Relaxed structures: Fm-3m PbTe(110) on Pm-3m KMgH3(110)

3 cells of PbTe(110) on 4 of KMgH3(110), with [1-1-2] along [001]; the film is strained by −0.3% and −0.3% in the plane and +0.3% along its normal. The learned potential PET-MAD placed the film on the substrate, for up to three pairs of terminations. DFT then relaxed up to 6 Å on each side of the interface, with the rest of the substrate held and the rest of the film rigid, and the same atoms of each slab alone.

The strained slab of Fm-3m PbTe(110) alone (30 Pb and 30 Te atoms), relaxed in r2SCAN+rVV10:
60
Lattice="7.947 0 0 0 11.2388 0 0 0 34.56" pbc="T T F"
Te 3.96 3.248 6.87
Te 6.609 6.995 6.87
Te 1.311 10.741 6.87
Pb 6.79 1.247 7.062
Pb 1.492 4.993 7.062
Pb 4.141 8.739 7.063
Pb 2.667 1.351 8.982
Pb 5.316 5.097 8.981
Pb 0.018 8.844 8.982
Te 7.939 3.245 9.109
Te 2.642 6.991 9.109
Te 5.29 10.737 9.109
Pb 6.639 1.355 11.506
Te 3.99 3.228 11.506
Pb 1.341 5.101 11.506
Te 6.639 6.974 11.506
Pb 3.99 8.847 11.506
Te 1.341 10.72 11.506
Pb 2.665 1.355 13.814
Te 0.016 3.228 13.814
Pb 5.314 5.101 13.814
Te 2.665 6.974 13.814
Pb 0.016 8.847 13.814
Te 5.314 10.72 13.814
Pb 6.639 1.355 16.122
Te 3.99 3.228 16.122
Pb 1.341 5.101 16.122
Te 6.639 6.974 16.122
Pb 3.99 8.847 16.122
Te 1.341 10.72 16.122
Pb 2.665 1.355 18.43
Te 0.016 3.228 18.43
Pb 5.314 5.101 18.43
Te 2.665 6.974 18.43
Pb 0.016 8.847 18.43
Te 5.314 10.72 18.43
Pb 6.639 1.355 20.738
Te 3.99 3.228 20.738
Pb 1.341 5.101 20.738
Te 6.639 6.974 20.738
Pb 3.99 8.847 20.738
Te 1.341 10.72 20.738
Pb 2.665 1.355 23.046
Te 0.016 3.228 23.046
Pb 5.314 5.101 23.046
Te 2.665 6.974 23.046
Pb 0.016 8.847 23.046
Te 5.314 10.72 23.046
Te 3.993 3.224 25.474
Te 6.642 6.97 25.474
Te 1.344 10.716 25.474
Pb 6.644 1.355 25.6
Pb 1.346 5.101 25.6
Pb 3.995 8.848 25.6
Pb 2.671 1.35 27.53
Pb 5.32 5.096 27.53
Pb 0.022 8.842 27.53
Te 0.016 3.227 27.703
Te 2.665 6.973 27.703
Te 5.314 10.719 27.703
